Relaxed surfaces of TaSe2 (P-3)

Miller indices refer to the conventional cell with roughly a = 12.6 Å, c = 6.3 Å. A slab's termination, or an adsorbate's site, needn't be the most stable one. Unless it was free, the lattice is the bulk crystal's, which may come from another functional.

A (0001) slab (52 Se and 26 Ta atoms), relaxed in RPBE:
78
Lattice="12.5722 0 0 -6.2861 10.8879 0 0 0 24.878" pbc="T T F"
Se 1.872 0.551 6.334
Se 11.159 1.346 6.334
Se 5.827 8.991 6.334
Se 0.931 3.827 6.387
Se -3.438 8.168 6.387
Se 2.507 9.781 6.387
Se 7.707 2.136 6.571
Se 4.282 3.146 6.571
Se -2.37 4.737 6.596
Se 6.869 5.607 6.571
Se 3.369 6.467 6.596
Se 0 7.259 6.581
Se -0.999 10.572 6.596
Ta 0 0 8.161
Ta 9.449 0.749 8.163
Ta 5.491 1.656 8.151
Ta 2.21 2.33 8.163
Ta -0.913 3.079 8.157
Ta 8.393 3.928 8.151
Ta 4.974 5.305 8.151
Ta 1.311 5.582 8.168
Ta -2.107 6.961 8.168
Ta 7.199 7.809 8.163
Ta 4.076 8.558 8.157
Ta 0.796 9.232 8.168
Ta -3.163 10.139 8.157
Se 7.285 0.316 9.722
Se 6.286 3.629 9.738
Se 2.917 4.421 9.722
Se -0.583 5.282 9.747
Se 8.657 6.151 9.722
Se 2.004 7.742 9.747
Se -1.42 8.752 9.747
Se 3.78 1.107 9.931
Se 9.723 2.72 9.931
Se 5.355 7.061 9.931
Se 0.459 1.897 9.985
Se -4.872 9.542 9.985
Se 4.413 10.337 9.985
Se 1.873 0.551 14.893
Se 11.159 1.346 14.893
Se 0.931 3.827 14.947
Se -3.437 8.168 14.947
Se 5.827 8.99 14.893
Se 2.506 9.781 14.947
Se 7.707 2.136 15.131
Se 4.282 3.146 15.131
Se 6.869 5.606 15.131
Se 0 7.259 15.14
Se -2.37 4.737 15.156
Se 3.369 6.467 15.156
Se -0.999 10.572 15.156
Ta 0 0 16.717
Ta 9.449 0.749 16.721
Ta 5.49 1.655 16.71
Ta 2.21 2.33 16.721
Ta -0.913 3.079 16.715
Ta 8.394 3.927 16.71
Ta 4.975 5.306 16.71
Ta 1.312 5.583 16.727
Ta -2.107 6.96 16.727
Ta 7.199 7.809 16.721
Ta 4.076 8.558 16.715
Ta 0.795 9.232 16.727
Ta -3.163 10.139 16.715
Se 7.285 0.316 18.282
Se 6.286 3.629 18.297
Se 2.917 4.421 18.282
Se -0.583 5.281 18.307
Se 8.657 6.151 18.282
Se 2.004 7.742 18.307
Se -1.421 8.752 18.307
Se 3.779 1.107 18.491
Se 0.459 1.897 18.544
Se 9.724 2.72 18.491
Se 5.355 7.061 18.491
Se -4.873 9.542 18.544
Se 4.414 10.337 18.544

A (0001) slab with O added as an adsorbate (1 O, 52 Se and 26 Ta atoms), relaxed in RPBE with the first 39 atoms held:
79
Lattice="12.5722 0 0 -6.2861 10.8879 0 0 0 24.878" pbc="T T F"
Se 1.872 0.551 5.084
Se 11.159 1.346 5.084
Se 0.931 3.827 5.137
Se -3.438 8.168 5.137
Se 5.827 8.991 5.084
Se 2.507 9.781 5.137
Se 7.707 2.136 5.321
Se 4.282 3.146 5.321
Se -2.37 4.737 5.346
Se 6.869 5.607 5.321
Se 3.369 6.467 5.346
Se 0 7.259 5.331
Se -0.999 10.572 5.346
Ta 0 0 6.911
Ta 9.449 0.749 6.913
Ta 5.491 1.656 6.901
Ta 2.21 2.33 6.913
Ta -0.913 3.079 6.907
Ta 8.393 3.928 6.901
Ta 4.974 5.305 6.901
Ta 1.311 5.582 6.918
Ta -2.107 6.961 6.918
Ta 7.199 7.809 6.913
Ta 4.076 8.558 6.907
Ta 0.796 9.232 6.918
Ta -3.163 10.139 6.907
Se 7.285 0.316 8.472
Se 6.286 3.629 8.488
Se 2.917 4.421 8.472
Se -0.583 5.282 8.497
Se 8.657 6.151 8.472
Se 2.004 7.742 8.497
Se -1.42 8.752 8.497
Se 3.78 1.107 8.681
Se 0.459 1.897 8.735
Se 9.723 2.72 8.681
Se 5.355 7.061 8.681
Se -4.872 9.542 8.735
Se 4.413 10.337 8.735
Se 0.78 3.765 13.476
Se 3.078 6.202 13.541
Se 3.992 2.961 13.599
Se 1.626 0.424 13.713
Se 10.849 1.19 13.717
Se 9.812 4.545 13.749
Se -0.264 7.014 13.654
Se 5.451 8.732 13.864
Se 2.193 9.662 13.939
Se -3.719 7.853 14.021
Se 7.374 1.96 14.054
Se 6.541 5.236 14.07
Se -1.226 10.403 14.108
Ta -0.923 3.241 15.249
Ta 2.099 2.538 15.417
Ta 1.253 5.567 15.388
Ta -2.023 6.25 15.442
Ta 3.458 7.857 15.434
Ta 0.372 8.647 15.413
Ta 12.358 0.025 15.485
Ta 5.096 1.723 15.489
Ta 4.219 4.852 15.455
Ta 6.653 7.317 15.506
Ta -3.461 9.952 15.471
Ta 9.167 0.677 15.659
Ta 8.045 3.686 15.775
O 9.776 2.7 15.991
Se -1.732 8.453 16.953
Se 6.645 0.064 17.146
Se 5.811 3.536 17.14
Se 8.482 5.876 17.078
Se 4.146 9.984 17.106
Se 3.402 0.984 17.197
Se 0.152 1.844 17.178
Se -0.713 5.008 17.172
Se -5.201 9.266 17.186
Se 2.509 4.268 17.301
Se 4.934 6.695 17.27
Se 1.631 7.491 17.254
Se 8.262 1.683 17.875

A (0001) slab with O added as an adsorbate (1 O, 52 Se and 26 Ta atoms), relaxed in RPBE with the first 39 atoms held:
79
Lattice="12.5722 0 0 -6.2861 10.8879 0 0 0 24.878" pbc="T T F"
Se 1.872 0.551 5.084
Se 11.159 1.346 5.084
Se 0.931 3.827 5.137
Se -3.438 8.168 5.137
Se 5.827 8.991 5.084
Se 2.507 9.781 5.137
Se 7.707 2.136 5.321
Se 4.282 3.146 5.321
Se -2.37 4.737 5.346
Se 6.869 5.607 5.321
Se 3.369 6.467 5.346
Se 0 7.259 5.331
Se -0.999 10.572 5.346
Ta 0 0 6.911
Ta 9.449 0.749 6.913
Ta 5.491 1.656 6.901
Ta 2.21 2.33 6.913
Ta -0.913 3.079 6.907
Ta 8.393 3.928 6.901
Ta 4.974 5.305 6.901
Ta 1.311 5.582 6.918
Ta -2.107 6.961 6.918
Ta 7.199 7.809 6.913
Ta 4.076 8.558 6.907
Ta 0.796 9.232 6.918
Ta -3.163 10.139 6.907
Se 7.285 0.316 8.472
Se 6.286 3.629 8.488
Se 2.917 4.421 8.472
Se -0.583 5.282 8.497
Se 8.657 6.151 8.472
Se 2.004 7.742 8.497
Se -1.42 8.752 8.497
Se 3.78 1.107 8.681
Se 0.459 1.897 8.735
Se 9.723 2.72 8.681
Se 5.355 7.061 8.681
Se -4.872 9.542 8.735
Se 4.413 10.337 8.735
Se 1.901 0.629 13.456
Se 11.077 1.332 13.456
Se 5.88 8.927 13.456
Se 0.914 4.027 13.737
Se 0 7.259 13.727
Se -3.256 8.083 13.737
Se 2.342 9.666 13.737
Se 7.694 2.13 13.755
Se 4.284 3.16 13.755
Se 6.88 5.598 13.755
Se -2.352 4.792 13.862
Se 3.312 6.455 13.862
Se -0.96 10.528 13.862
Ta 0 0 15.218
Ta 9.408 0.677 15.307
Ta 2.168 2.402 15.307
Ta -0.902 3.028 15.301
Ta 7.282 7.81 15.307
Ta 4.115 8.593 15.301
Ta -3.213 10.155 15.301
Ta 5.484 1.665 15.353
Ta 8.388 3.916 15.353
Ta 4.987 5.306 15.353
Ta 1.259 5.904 15.659
Ta -1.802 6.845 15.659
Ta 0.543 9.026 15.659
O 0 7.259 16.494
Se 7.263 0.298 16.942
Se 6.286 3.629 16.934
Se 2.913 4.448 16.942
Se 8.682 6.141 16.942
Se 3.717 1.209 17.07
Se 0.45 1.83 17.112
Se 9.666 2.615 17.07
Se -0.649 4.87 17.106
Se 5.475 7.064 17.07
Se 2.393 7.891 17.106
Se -1.745 9.015 17.106
Se -4.926 9.584 17.112
Se 4.477 10.362 17.112

A (0001) slab with O added as an adsorbate (1 O, 52 Se and 26 Ta atoms), relaxed in RPBE with the first 39 atoms held:
79
Lattice="12.5722 0 0 -6.2861 10.8879 0 0 0 24.878" pbc="T T F"
Se 1.872 0.551 5.084
Se 11.159 1.346 5.084
Se 0.931 3.827 5.137
Se -3.438 8.168 5.137
Se 5.827 8.991 5.084
Se 2.507 9.781 5.137
Se 7.707 2.136 5.321
Se 4.282 3.146 5.321
Se -2.37 4.737 5.346
Se 6.869 5.607 5.321
Se 3.369 6.467 5.346
Se 0 7.259 5.331
Se -0.999 10.572 5.346
Ta 0 0 6.911
Ta 9.449 0.749 6.913
Ta 5.491 1.656 6.901
Ta 2.21 2.33 6.913
Ta -0.913 3.079 6.907
Ta 8.393 3.928 6.901
Ta 4.974 5.305 6.901
Ta 1.311 5.582 6.918
Ta -2.107 6.961 6.918
Ta 7.199 7.809 6.913
Ta 4.076 8.558 6.907
Ta 0.796 9.232 6.918
Ta -3.163 10.139 6.907
Se 7.285 0.316 8.472
Se 6.286 3.629 8.488
Se 2.917 4.421 8.472
Se -0.583 5.282 8.497
Se 8.657 6.151 8.472
Se 2.004 7.742 8.497
Se -1.42 8.752 8.497
Se 3.78 1.107 8.681
Se 0.459 1.897 8.735
Se 9.723 2.72 8.681
Se 5.355 7.061 8.681
Se -4.872 9.542 8.735
Se 4.413 10.337 8.735
Se 0.947 3.879 13.506
Se -2.359 4.71 13.51
Se 4.213 3.107 13.561
Se 3.276 6.338 13.582
Se 0.013 7.105 13.551
Se 2.01 0.482 13.838
Se 6.721 5.466 13.839
Se -3.445 7.937 13.833
Se 5.687 8.889 13.836
Se 11.026 1.309 13.865
Se 7.706 2.128 13.953
Se -0.895 10.532 14.035
Se 2.387 9.816 14.091
Ta -0.803 3.472 15.305
Ta 0.118 0.217 15.42
Ta 5.478 1.995 15.423
Ta 2.319 2.749 15.394
Ta 8.531 4.26 15.354
Ta 4.53 4.995 15.423
Ta 1.391 5.718 15.402
Ta -1.727 6.465 15.402
Ta 6.914 7.457 15.427
Ta 3.651 8.003 15.449
Ta 0.456 8.678 15.435
Ta -2.797 9.658 15.481
Ta 9.175 0.991 15.895
O 9.761 2.897 16.168
Se 6.912 0.215 16.915
Se 3.717 1.082 16.979
Se 6.323 3.7 17.012
Se 8.732 6.075 17.033
Se -4.886 9.4 17.04
Se 4.423 10.156 16.951
Se 0.417 1.998 17.162
Se -0.508 5.15 17.23
Se 5.231 6.863 17.214
Se -1.455 8.428 17.231
Se 2.812 4.422 17.26
Se 1.872 7.609 17.272
Se 8.445 1.182 18.44

A (0001) slab (52 Se and 26 Ta atoms), relaxed in RPBE with the first 39 atoms held:
78
Lattice="12.5722 0 0 -6.2861 10.8879 0 0 0 24.878" pbc="T T F"
Se 1.872 0.551 5.084
Se 11.159 1.346 5.084
Se 0.931 3.827 5.137
Se -3.438 8.168 5.137
Se 5.827 8.991 5.084
Se 2.507 9.781 5.137
Se 7.707 2.136 5.321
Se 4.282 3.146 5.321
Se -2.37 4.737 5.346
Se 6.869 5.607 5.321
Se 3.369 6.467 5.346
Se 0 7.259 5.331
Se -0.999 10.572 5.346
Ta 0 0 6.911
Ta 9.449 0.749 6.913
Ta 5.491 1.656 6.901
Ta 2.21 2.33 6.913
Ta -0.913 3.079 6.907
Ta 8.393 3.928 6.901
Ta 4.974 5.305 6.901
Ta 1.311 5.582 6.918
Ta -2.107 6.961 6.918
Ta 7.199 7.809 6.913
Ta 4.076 8.558 6.907
Ta 0.796 9.232 6.918
Ta -3.163 10.139 6.907
Se 7.285 0.316 8.472
Se 6.286 3.629 8.488
Se 2.917 4.421 8.472
Se -0.583 5.282 8.497
Se 8.657 6.151 8.472
Se 2.004 7.742 8.497
Se -1.42 8.752 8.497
Se 3.78 1.107 8.681
Se 0.459 1.897 8.735
Se 9.723 2.72 8.681
Se 5.355 7.061 8.681
Se -4.872 9.542 8.735
Se 4.413 10.337 8.735
Se 3.376 2.865 13.627
Se 0.074 3.687 13.572
Se 9.33 4.476 13.625
Se 2.403 6.132 13.573
Se -0.879 6.927 13.568
Se 1.465 9.403 13.624
Se 1.116 0.299 13.822
Se 10.186 1.163 13.845
Se 6.818 1.95 13.825
Se 5.82 5.265 13.845
Se -4.334 7.714 13.818
Se 4.814 8.728 13.824
Se -1.839 10.315 13.847
Ta 11.791 0.011 15.398
Ta 8.123 0.266 15.408
Ta 4.7 1.657 15.408
Ta 1.441 2.513 15.408
Ta -1.671 3.263 15.401
Ta 7.625 3.928 15.408
Ta 3.648 4.835 15.4
Ta 0.53 5.585 15.402
Ta -2.581 6.33 15.404
Ta 6.012 7.23 15.405
Ta 2.736 7.906 15.408
Ta -0.375 8.651 15.399
Ta -3.644 9.495 15.4
Se 2.901 0.846 16.964
Se 8.823 2.433 16.988
Se 5.398 3.446 16.986
Se 7.818 5.896 16.963
Se 6.816 9.213 16.983
Se 3.447 10.002 16.964
Se -0.053 10.862 16.989
Se -0.4 1.761 17.181
Se 1.943 4.239 17.234
Se -1.338 5.032 17.237
Se 4.305 6.687 17.185
Se 0.99 7.475 17.238
Se -2.31 8.297 17.181

A (0001) slab with O2H added as an adsorbate (1 H, 2 O, 52 Se and 26 Ta atoms), relaxed in RPBE with the first 39 atoms held:
81
Lattice="12.5722 0 0 -6.2861 10.8879 0 0 0 24.878" pbc="T T F"
Se 1.872 0.551 5.084
Se 11.159 1.346 5.084
Se 0.931 3.827 5.137
Se -3.438 8.168 5.137
Se 5.827 8.991 5.084
Se 2.507 9.781 5.137
Se 7.707 2.136 5.321
Se 4.282 3.146 5.321
Se -2.37 4.737 5.346
Se 6.869 5.607 5.321
Se 3.369 6.467 5.346
Se 0 7.259 5.331
Se -0.999 10.572 5.346
Ta 0 0 6.911
Ta 9.449 0.749 6.913
Ta 5.491 1.656 6.901
Ta 2.21 2.33 6.913
Ta -0.913 3.079 6.907
Ta 8.393 3.928 6.901
Ta 4.974 5.305 6.901
Ta 1.311 5.582 6.918
Ta -2.107 6.961 6.918
Ta 7.199 7.809 6.913
Ta 4.076 8.558 6.907
Ta 0.796 9.232 6.918
Ta -3.163 10.139 6.907
Se 7.285 0.316 8.472
Se 6.286 3.629 8.488
Se 2.917 4.421 8.472
Se -0.583 5.282 8.497
Se 8.657 6.151 8.472
Se 2.004 7.742 8.497
Se -1.42 8.752 8.497
Se 3.78 1.107 8.681
Se 0.459 1.897 8.735
Se 9.723 2.72 8.681
Se 5.355 7.061 8.681
Se -4.872 9.542 8.735
Se 4.413 10.337 8.735
Se 3.392 6.46 13.627
Se 6.721 5.627 13.738
Se 0.089 7.244 13.724
Se 5.751 8.928 13.666
Se 2.456 9.733 13.654
Se 4.391 3.122 13.92
Se -3.435 8.021 13.921
Se -1.008 10.511 13.858
Se 1.851 0.656 13.967
Se 7.773 2.264 13.975
Se 11.145 1.571 14.23
Se 0.794 3.94 14.318
Se -2.336 4.643 14.337
Ta 9.192 0.53 15.511
Ta 5.917 1.399 15.46
Ta 4.764 5.347 15.517
Ta 1.696 6.146 15.543
Ta -1.647 6.842 15.512
Ta 6.974 7.579 15.518
Ta 3.864 8.337 15.47
Ta 0.737 9.136 15.482
Ta -3.191 10.004 15.468
Ta 6.086 10.619 15.541
Ta 2.611 2.811 15.609
Ta 7.943 4.453 15.621
Ta -1.029 3.41 16.469
Se 3.879 1.088 17.11
Se 6.136 3.632 17.117
Se -1.424 8.778 17.09
Se 0.665 1.708 17.171
Se 9.26 2.635 17.159
Se 8.717 6.264 17.153
Se 7.214 0.187 17.254
Se 2.955 4.618 17.338
Se -0.288 5.717 17.323
Se -4.873 9.423 17.27
Se 4.308 10.247 17.323
Se 5.27 7.049 17.359
Se 2.029 7.926 17.351
O -1.023 3.661 18.512
O -1.36 2.486 19.376
H -1.285 2.935 20.241

A (0001) slab (52 Se and 26 Ta atoms), relaxed in RPBE with the first 39 atoms held:
78
Lattice="12.5722 0 0 -6.2861 10.8879 0 0 0 24.878" pbc="T T F"
Se 1.872 0.551 5.084
Se 11.159 1.346 5.084
Se 0.931 3.827 5.137
Se -3.438 8.168 5.137
Se 5.827 8.991 5.084
Se 2.507 9.781 5.137
Se 7.707 2.136 5.321
Se 4.282 3.146 5.321
Se -2.37 4.737 5.346
Se 6.869 5.607 5.321
Se 3.369 6.467 5.346
Se 0 7.259 5.331
Se -0.999 10.572 5.346
Ta 0 0 6.911
Ta 9.449 0.749 6.913
Ta 5.491 1.656 6.901
Ta 2.21 2.33 6.913
Ta -0.913 3.079 6.907
Ta 8.393 3.928 6.901
Ta 4.974 5.305 6.901
Ta 1.311 5.582 6.918
Ta -2.107 6.961 6.918
Ta 7.199 7.809 6.913
Ta 4.076 8.558 6.907
Ta 0.796 9.232 6.918
Ta -3.163 10.139 6.907
Se 7.285 0.316 8.472
Se 6.286 3.629 8.488
Se 2.917 4.421 8.472
Se -0.583 5.282 8.497
Se 8.657 6.151 8.472
Se 2.004 7.742 8.497
Se -1.42 8.752 8.497
Se 3.78 1.107 8.681
Se 0.459 1.897 8.735
Se 9.723 2.72 8.681
Se 5.355 7.061 8.681
Se -4.872 9.542 8.735
Se 4.413 10.337 8.735
Se 6.726 5.808 14.147
Se 3.421 6.629 14.089
Se 0.104 7.419 14.15
Se 5.751 9.075 14.097
Se 2.466 9.87 14.094
Se 11.1 1.459 14.154
Se 1.879 0.785 14.341
Se 4.468 3.244 14.335
Se -2.403 4.893 14.348
Se -0.985 10.66 14.34
Se 7.798 2.373 14.365
Se 0.966 4.105 14.368
Se -3.402 8.21 14.37
Ta 9.257 0.707 15.922
Ta 5.995 1.559 15.917
Ta 2.579 2.955 15.918
Ta -1.094 3.207 15.937
Ta 8.059 4.611 15.93
Ta 4.789 5.455 15.927
Ta 1.676 6.206 15.923
Ta -1.599 6.867 15.935
Ta 6.996 7.774 15.923
Ta 3.873 8.52 15.926
Ta 0.766 9.271 15.932
Ta -3.208 10.181 15.92
Ta 6.088 10.848 15.932
Se 3.883 1.269 17.504
Se 0.515 2.059 17.488
Se 9.584 2.921 17.514
Se 6.253 3.791 17.482
Se -0.398 5.377 17.514
Se 8.748 6.389 17.517
Se -1.405 8.839 17.486
Se 7.323 0.355 17.702
Se 2.951 4.705 17.704
Se -4.914 9.629 17.703
Se 5.292 7.18 17.757
Se 2.009 7.974 17.763
Se 4.339 10.418 17.756
